Relaxed surfaces of ThSiS4 (I41/acd)

Miller indices refer to the conventional cell with roughly a = 10.8 Å, c = 19.3 Å. A slab's termination, or an adsorbate's site, needn't be the most stable one. Unless it was free, the lattice is the bulk crystal's, which may come from another functional.

A (101) slab (64 S, 16 Si and 16 Th atoms), relaxed in r2SCAN:
96
Lattice="11.034 0 0 -5.517 11.0676 0 0 0 33.1941" pbc="T T F"
S -1.81 10.766 7.658
S 0.099 2.891 7.93
S 7.503 4.616 8.045
S 3.75 4.735 7.987
S 4.218 10.846 8.006
S 2.246 8.043 8.423
Th 2.797 2.058 8.674
S -3.761 8.053 8.668
Th 8.387 1.972 8.846
Si 5.6 4.303 8.943
S 5.549 2.202 9.289
Si -2.629 9.69 9.285
Si 3.199 9.613 9.375
S -0.041 6.086 9.5
Si 0.067 4.019 9.737
S 1.808 0.128 10.366
S 1.869 10.961 10.411
Th 2.829 6.365 10.501
Th -2.725 6.389 10.57
S 5.598 5.386 10.75
S 1.835 3.61 10.837
S -1.338 8.956 10.847
S -1.614 3.405 10.883
S 4.28 8.776 11.013
S 1.315 7.749 12.558
S 6.824 7.913 12.665
S -0.07 0.231 12.757
S 3.728 2.047 12.85
S 7.372 2.167 12.958
Th -2.748 10.37 13.016
Th 2.783 10.345 13.059
S -2.03 5.454 13.278
S 3.582 5.373 13.352
Si 5.539 1.578 13.834
S 0.059 10.543 13.958
Si -3.157 6.946 14.224
Si 2.402 6.905 14.17
S 0.06 3.326 14.463
Si 0.004 1.226 14.604
S 3.532 8.464 15.042
S -2.03 8.453 15.164
S 1.854 0.637 15.439
Th 2.783 3.506 15.372
Th 8.288 3.508 15.401
S 9.225 0.764 15.578
S 5.479 2.559 15.696
S 6.799 5.98 15.763
S 1.305 6.087 15.786
S -1.305 5.047 17.408
S 4.235 5.154 17.431
S 5.555 8.576 17.498
S 1.809 10.371 17.616
Th -2.783 7.629 17.822
Th 2.746 7.626 17.793
S -1.854 10.497 17.755
S 2.03 2.682 18.03
S 7.502 2.671 18.152
Si -0.004 9.908 18.59
S -0.06 7.809 18.731
Si 3.157 4.189 18.97
Si 8.632 4.229 19.024
S -0.059 0.592 19.236
Si 5.495 9.557 19.36
S 7.452 5.762 19.842
S 2.03 5.681 19.916
Th 8.251 0.79 20.135
Th 2.748 0.764 20.178
S 3.662 8.968 20.237
S -3.728 9.087 20.345
S 0.07 10.904 20.437
S 4.21 3.222 20.53
S -1.315 3.386 20.636
S 6.754 2.358 22.181
S 1.338 2.178 22.347
S 1.614 7.73 22.311
S 5.436 5.748 22.444
S -1.835 7.524 22.357
Th 2.725 4.746 22.624
Th 8.205 4.77 22.694
S 9.165 0.174 22.784
S -1.808 11.007 22.828
Si -0.067 7.116 23.457
S 0.041 5.049 23.694
Si 7.835 1.522 23.819
Si 2.629 1.445 23.909
S 5.485 8.932 23.905
Si 5.434 6.831 24.252
Th 2.647 9.163 24.348
S 3.761 3.082 24.526
Th -2.797 9.077 24.52
S 8.788 3.092 24.771
S 3.531 6.519 25.149
S 6.816 0.289 25.189
S 7.284 6.399 25.207
S -0.099 8.243 25.264
S 1.81 0.369 25.536

A (112) slab (64 S, 16 Si and 16 Th atoms), relaxed in r2SCAN with the first 40 atoms held:
96
Lattice="12.3664 0 0 0 15.6045 0 0 0 28.3082" pbc="T T F"
S 7.025 4.464 11.945
S 0.841 11.14 11.945
S 2.733 1.576 12.54
Si 8.881 3.621 12.469
Si 2.698 11.984 12.469
S 8.917 14.029 12.54
Th 5.613 1.951 12.686
Th 11.796 5.852 12.686
Th 5.613 9.753 12.686
Th 11.796 13.654 12.686
S 8.492 1.576 12.833
S 2.309 14.029 12.833
Si 2.344 3.621 12.904
Si 8.528 11.984 12.904
S 4.201 4.464 13.427
S 10.384 11.14 13.427
S 1.471 7.555 13.863
S 7.654 8.049 13.863
S 11.358 0.563 14.22
S 9.723 4.386 14.241
S 3.54 11.218 14.241
S 5.175 15.041 14.22
S 0.998 4.148 14.445
S 7.181 11.456 14.445
S 10.697 7.317 15.033
S 4.514 8.287 15.033
S 6.343 2.325 15.476
Si 6.42 7.522 15.496
Si 0.237 8.082 15.496
S 0.16 13.279 15.476
Th 9.335 1.951 15.713
Th 3.152 5.852 15.713
Th 9.335 9.753 15.713
Th 3.152 13.654 15.713
Si 6.066 0.28 15.93
Si 12.25 15.324 15.93
S 6.143 5.477 15.951
S 12.327 10.128 15.951
S 1.789 0.485 16.393
S 7.973 15.12 16.393
S 0.106 0.781 7.958
S 6.289 14.823 7.958
S 9.958 6.936 8.174
S 3.775 8.668 8.174
S 5.589 5.751 9.002
S 11.772 9.854 9.002
S 9.269 0.769 9.271
S 3.085 14.836 9.271
Si 11.215 0.005 9.45
Si 5.032 15.6 9.45
Si 4.915 7.631 9.616
Si 11.098 7.974 9.616
S 4.819 2.133 9.737
S 11.002 13.472 9.737
Th 1.956 1.606 9.824
Th 8.139 13.998 9.824
Th 8.126 6.255 10.048
Th 1.943 9.349 10.048
S 0.506 6.945 10.211
S 6.69 8.659 10.211
S 10.172 4.25 10.894
S 3.989 11.355 10.894
S 1.436 4.244 11.12
S 7.62 11.36 11.12
S 12.174 0.558 11.275
S 5.991 15.047 11.275
S 3.803 7.75 11.486
S 9.986 7.855 11.486
S 11.222 4.005 17.049
S 5.038 11.599 17.049
S 3.114 3.444 17.172
S 1.14 7.3 17.244
S 7.323 8.305 17.244
S 9.297 12.16 17.172
S 11.058 0.381 17.565
S 4.875 15.224 17.565
S 8.197 3.052 18.085
S 2.014 12.553 18.085
Th 0.646 2.45 18.344
Th 6.829 13.154 18.344
S 4.066 6.418 18.489
S 10.249 9.187 18.489
Th 6.842 5.553 18.588
Th 0.659 10.052 18.588
Si 9.994 3.934 18.855
Si 3.81 11.67 18.855
Si 3.606 4.401 19.06
Si 9.789 11.203 19.06
S 9.408 5.827 19.545
S 3.225 9.777 19.545
S 5.387 3.686 19.913
S 11.57 11.919 19.913
S 11.033 2.744 20.218
S 1.895 4.049 20.208
S 8.078 11.556 20.208
S 4.85 12.86 20.218

A (100) slab (64 S, 16 Si and 16 Th atoms), relaxed in r2SCAN with the first 38 atoms held:
96
Lattice="11.034 0 0 0 19.1889 0 0 0 25.4204" pbc="T T F"
Th 2.759 2.399 10.624
Th 8.276 2.399 10.624
Th 2.759 7.196 10.624
Th 8.276 7.196 10.624
Th 2.759 11.993 10.624
Th 8.276 11.993 10.624
Th 2.759 16.79 10.624
Th 8.276 16.79 10.624
Si 0 4.797 11.02
Si 5.517 14.392 11.02
S 5.462 3.026 11.365
S 5.572 6.568 11.365
S 0.055 12.621 11.365
S 10.979 16.163 11.365
S 9.745 0.072 11.563
S 1.289 9.522 11.563
S 6.806 9.667 11.563
S 4.228 19.117 11.563
S 9.215 4.725 12.093
S 1.819 4.87 12.093
S 7.336 14.319 12.093
S 3.698 14.464 12.093
S 2.017 1.771 13.327
S 9.017 7.824 13.327
S 3.5 11.365 13.327
S 7.534 17.418 13.327
Si 3.155 0 13.382
Si 8.672 0 13.382
S 7.534 1.771 13.438
S 3.5 7.824 13.438
Si 2.362 9.594 13.382
Si 7.879 9.594 13.382
S 9.017 11.365 13.438
S 2.017 17.418 13.438
S 3.698 4.725 14.672
S 7.336 4.87 14.672
S 1.819 14.319 14.672
S 9.215 14.464 14.672
S 8.888 1.846 7.772
S 2.146 7.748 7.772
S 7.663 11.441 7.772
S 3.371 17.342 7.772
S 3.52 1.802 7.906
S 7.514 7.792 7.906
S 1.997 11.397 7.906
S 9.037 17.386 7.906
Si 8.251 0.018 8.257
Si 2.783 9.577 8.257
Si 8.3 9.612 8.257
Si 2.734 19.171 8.257
S 7.347 4.735 9.134
S 3.687 4.859 9.134
S 9.204 14.33 9.134
S 1.83 14.454 9.134
S 6.809 0.03 9.749
S 4.225 9.565 9.749
S 9.742 9.624 9.749
S 1.292 19.159 9.749
S 0.04 3.033 9.864
S 10.994 6.561 9.864
S 5.477 12.628 9.864
S 5.557 16.156 9.864
Si 5.517 4.797 10.205
Si 0 14.392 10.205
S 4.388 0.077 15.07
S 6.646 9.518 15.07
S 1.129 9.671 15.07
S 9.905 19.112 15.07
S 11.024 3.007 15.646
S 0.01 6.587 15.646
S 5.527 12.602 15.646
S 5.507 16.182 15.646
Si 5.517 4.797 15.78
Si 0 14.392 15.78
Th 2.796 2.288 16.079
Th 8.282 2.277 16.102
Th 2.752 7.317 16.102
Th 8.238 7.306 16.079
Th 2.721 11.883 16.079
Th 8.269 11.872 16.102
Th 2.765 16.911 16.102
Th 8.313 16.901 16.079
Si 0 4.797 16.796
Si 5.517 14.392 16.796
S 5.55 2.997 16.943
S 5.485 6.598 16.943
S 11.002 12.591 16.943
S 0.033 16.192 16.943
S 1.969 0.023 17.309
S 3.548 9.617 17.309
S 9.065 9.572 17.309
S 7.486 19.166 17.309
S 1.913 4.809 17.733
S 9.122 4.786 17.733
S 3.605 14.403 17.733
S 7.43 14.38 17.733

A (213) slab (96 S, 24 Si and 24 Th atoms), relaxed in r2SCAN with the first 58 atoms held:
144
Lattice="12.3664 0 0 4.9226 24.1768 0 0 0 28.9163" pbc="T T F"
Th 11.736 2.646 12.016
Th 14.197 14.735 12.016
S 13.76 9.231 12.176
S 2.361 2.95 12.34
S 6.603 13.206 12.386
S 15.609 20.04 12.623
S 2.561 6.12 12.669
S 8.452 24.015 12.833
Th 5.553 6.423 12.993
Th 8.014 18.512 12.993
S 9.713 0.929 13.115
S 12.124 12.927 13.154
S 3.399 12.645 13.292
Si 5.099 20.726 13.341
Si 2.285 7.986 13.622
S 3.872 16.089 13.582
S 10.056 16.568 13.706
S 7.706 4.457 13.794
Si 8.468 8.528 13.762
S 8.744 10.622 13.834
Si 10.929 20.617 13.762
S 11.318 22.688 13.922
S 10.374 7.672 14.019
Th 11.736 10.2 13.97
Th 14.197 22.288 13.97
S 11.348 4.636 14.051
S 12.786 19.669 14.058
S 4.711 22.615 14.205
S 4.191 8.611 14.261
S 12.579 1.562 14.711
S 13.098 15.566 14.655
Th 3.092 1.888 14.947
S 4.503 4.508 14.859
Th 5.553 13.977 14.947
S 6.915 16.505 14.898
S 5.941 19.541 14.865
S 5.971 1.489 14.994
S 8.545 13.555 15.083
S 9.583 19.72 15.122
Si 6.36 3.56 15.154
S 7.234 7.609 15.21
Si 8.821 15.648 15.154
S 13.417 8.088 15.334
Si 15.005 16.191 15.295
Si 12.19 3.451 15.575
S 13.89 11.532 15.624
S 5.165 11.25 15.762
S 7.577 23.248 15.801
Th 9.275 5.665 15.923
Th 11.736 17.754 15.923
S 8.837 0.162 16.083
S 14.728 18.057 16.247
S 1.68 4.137 16.293
S 10.687 10.971 16.53
S 14.928 21.227 16.576
S 3.529 14.946 16.74
Th 3.092 9.442 16.9
Th 5.553 21.531 16.9
S 10.03 4.658 7.861
S 12.26 16.968 7.938
S 6.76 5.835 8.151
S 3.278 5.382 8.367
S 6.147 18.569 8.353
S 7.985 15.546 8.458
S 11.655 7.449 9.325
Si 5.061 5.845 9.366
S 14.142 19.572 9.442
Si 11.061 5.44 9.499
Si 7.285 17.217 9.504
Th 8.059 3.882 9.589
Th 10.503 15.797 9.621
Si 13.45 17.6 9.568
S 3.869 0.655 9.713
S 9.96 1.663 9.797
S 12.494 13.627 9.86
S 15.213 16.442 9.851
S 12.843 4.368 10.003
Th 1.85 6.86 10.141
S 3.765 13.711 10.219
S 9.055 18.097 10.325
Th 4.305 18.762 10.332
S 4.625 7.632 10.453
S 5.31 10.691 10.755
S 0.589 0.434 10.924
S 5.578 4.472 10.965
S 9.353 13.533 11.007
S 6.905 1.557 11.105
S 10.832 10.536 11.058
S 13.387 22.711 11.068
Si 8.81 0.629 11.235
S 9.815 5.059 11.247
Si 11.248 12.612 11.244
Th 10.502 23.293 11.246
Si 2.547 1.02 11.333
Th 7.927 11.053 11.297
S 6.185 16.873 11.346
S 12.361 17.012 11.362
Si 4.7 12.526 11.605
S 6.386 20.504 11.654
S 7.62 8.164 11.855
S 10.03 20.485 11.862
S 7.259 3.691 17.055
S 9.669 16.013 17.062
S 10.903 3.673 17.262
Si 12.589 11.651 17.311
S 4.928 7.164 17.554
S 11.104 7.304 17.57
Th 9.362 13.123 17.619
Si 14.742 23.157 17.583
Th 6.787 0.884 17.67
Si 6.041 11.565 17.672
S 7.474 19.118 17.669
Si 8.479 23.548 17.682
S 3.902 1.466 17.848
S 10.384 22.62 17.811
S 7.936 10.644 17.909
S 6.457 13.641 17.859
S 11.711 19.705 17.951
S 16.7 23.743 17.992
S 11.979 13.486 18.162
S 12.664 16.545 18.464
Th 12.985 5.414 18.585
S 8.234 6.08 18.591
S 13.524 10.466 18.697
Th 15.439 17.317 18.775
S 4.446 19.809 18.914
S 2.077 7.734 19.065
S 4.795 10.55 19.057
S 7.329 22.514 19.119
S 13.42 23.522 19.204
Si 3.839 6.576 19.348
Th 6.786 8.38 19.295
Th 9.23 20.294 19.328
Si 10.004 6.96 19.412
Si 6.229 18.737 19.417
S 3.147 4.605 19.474
S 5.634 16.728 19.591
Si 12.228 18.332 19.55
S 9.304 8.631 20.458
S 14.011 18.794 20.549
S 11.142 5.608 20.563
S 10.529 18.342 20.766
S 5.029 7.209 20.979
S 7.259 19.519 21.055

A (100) slab (128 S, 32 Si and 32 Th atoms), relaxed in r2SCAN:
192
Lattice="19.1889 0 0 0 22.0681 0 0 0 26.7649" pbc="T T F"
S 1.844 2.106 7.822
S 11.425 3.308 7.805
S 17.359 18.76 7.805
S 7.751 19.962 7.822
S 7.774 3.461 7.924
S 1.821 18.607 7.924
S 17.385 1.94 7.959
S 11.398 20.128 7.959
Si 0.012 2.735 8.311
Si 9.594 2.717 8.349
Si 9.582 19.333 8.311
Si 0 19.351 8.349
S 4.766 7.466 8.98
S 14.362 9.144 8.96
S 14.422 12.924 8.96
S 4.829 14.602 8.98
S 14.328 1.847 9.148
S 4.731 3.726 9.109
S 4.863 18.342 9.109
S 14.455 20.221 9.148
S 9.547 7.53 9.414
S 19.141 9.089 9.351
S 9.642 12.979 9.351
S 0.048 14.538 9.414
S 2.99 11.03 9.632
S 6.605 11.038 9.632
S 16.164 5.59 9.723
S 12.62 16.478 9.723
S 0.011 4.214 9.759
S 12.586 5.666 9.795
S 16.198 16.402 9.795
S 9.583 17.854 9.759
S 6.569 0.068 9.938
S 9.602 1.383 9.933
Si 14.392 11.034 9.916
S 19.182 20.685 9.933
S 3.026 22 9.938
Si 4.759 5.646 10.045
Si 4.835 16.422 10.045
Si 14.392 0 10.202
Th 2.447 2.772 10.643
Th 16.728 2.784 10.639
Th 12.034 2.857 10.643
Th 2.243 8.342 10.617
Th 11.84 8.337 10.624
Th 16.896 8.298 10.638
Th 7.305 8.357 10.644
Th 2.289 13.711 10.644
Th 7.352 13.726 10.617
Th 16.943 13.731 10.624
Th 11.887 13.77 10.638
Th 16.75 19.211 10.643
Th 7.147 19.296 10.643
Th 12.056 19.285 10.639
Th 7.125 2.855 10.661
Th 2.469 19.213 10.661
Si 4.797 11.034 10.774
Si 14.392 5.682 10.894
Si 14.392 16.386 10.894
Si 4.797 0 11.064
S 12.632 11.032 11.119
S 16.152 11.036 11.119
S 2.98 5.637 11.192
S 6.517 5.611 11.237
S 6.615 16.431 11.192
S 3.078 16.457 11.237
S 16.169 0.036 11.333
S 12.614 22.032 11.333
S 9.657 4.415 11.548
S 19.126 17.653 11.548
S 0.067 1.325 11.577
S 19.092 6.74 11.638
S 9.498 10.011 11.601
S 0.097 12.057 11.601
S 9.692 15.328 11.638
S 9.527 20.743 11.577
S 4.806 9.274 11.941
S 4.789 12.794 11.941
S 14.355 3.874 12.026
S 14.443 7.447 12.034
S 14.34 14.621 12.034
S 14.428 18.194 12.026
S 4.722 1.831 12.142
S 4.873 20.237 12.142
S 17.413 3.561 13.333
S 11.337 7.702 13.328
S 1.762 9.053 13.32
S 7.833 13.015 13.32
S 17.446 14.366 13.328
S 11.371 18.507 13.333
S 7.838 2.173 13.352
S 11.351 2.173 13.413
Si 0 2.422 13.382
Si 9.594 3.361 13.382
S 1.776 3.561 13.432
S 7.852 7.702 13.437
Si 0 7.881 13.382
Si 9.594 8.919 13.382
S 17.427 9.053 13.445
S 11.356 13.015 13.445
Si 0 13.149 13.382
Si 9.594 14.187 13.382
S 1.743 14.366 13.437
S 7.818 18.507 13.432
Si 0 18.707 13.382
Si 9.594 19.646 13.382
S 1.756 19.895 13.352
S 17.433 19.895 13.413
S 14.467 1.831 14.623
S 14.316 20.237 14.623
S 4.834 3.874 14.738
S 4.746 7.447 14.73
S 4.849 14.621 14.73
S 4.76 18.194 14.738
S 14.383 9.274 14.824
S 14.4 12.794 14.824
S 0.097 6.74 15.126
S 9.497 15.328 15.126
S 19.122 1.325 15.187
S 9.532 4.415 15.217
S 9.691 10.011 15.164
S 19.092 12.057 15.164
S 0.063 17.653 15.217
S 9.662 20.743 15.187
S 3.02 0.036 15.431
S 6.575 22.032 15.431
S 12.672 5.611 15.528
S 16.111 16.457 15.528
S 16.209 5.637 15.573
S 3.037 11.036 15.646
S 6.557 11.032 15.646
S 12.574 16.431 15.573
Si 14.392 0 15.701
Si 4.797 5.682 15.871
Si 4.797 16.386 15.871
Si 14.392 11.034 15.99
Th 2.461 2.784 16.126
Th 16.742 2.772 16.122
Th 7.155 2.857 16.122
Th 12.064 2.855 16.104
Th 2.293 8.298 16.127
Th 7.349 8.337 16.141
Th 16.946 8.342 16.148
Th 11.883 8.357 16.121
Th 2.246 13.731 16.141
Th 11.837 13.726 16.148
Th 16.9 13.711 16.121
Th 7.301 13.77 16.127
Th 2.439 19.211 16.122
Th 16.72 19.213 16.104
Th 7.133 19.285 16.126
Th 12.042 19.296 16.122
Si 4.797 0 16.563
Si 14.43 5.646 16.72
Si 14.354 16.422 16.72
S 12.62 0.068 16.827
S 9.587 1.383 16.832
Si 4.797 11.034 16.848
S 0.007 20.685 16.832
S 16.163 22 16.827
S 19.178 4.214 17.006
S 3.025 5.59 17.042
S 6.603 5.666 16.97
S 2.991 16.402 16.97
S 6.569 16.478 17.042
S 9.606 17.854 17.006
S 12.584 11.038 17.133
S 16.199 11.03 17.133
S 9.642 7.53 17.351
S 0.048 9.089 17.414
S 9.547 12.979 17.414
S 19.141 14.538 17.351
S 4.861 1.847 17.617
S 4.734 20.221 17.617
S 14.458 3.726 17.656
S 14.326 18.342 17.656
S 14.423 7.466 17.785
S 4.827 9.144 17.805
S 4.767 12.924 17.805
S 14.36 14.602 17.785
Si 9.595 2.717 18.416
Si 0 19.351 18.416
Si 19.177 2.735 18.454
Si 9.607 19.333 18.454
S 1.804 1.94 18.806
S 11.415 3.461 18.841
S 17.368 18.607 18.841
S 7.79 20.128 18.806
S 17.345 2.106 18.943
S 11.438 19.962 18.943
S 7.764 3.308 18.96
S 1.83 18.76 18.96
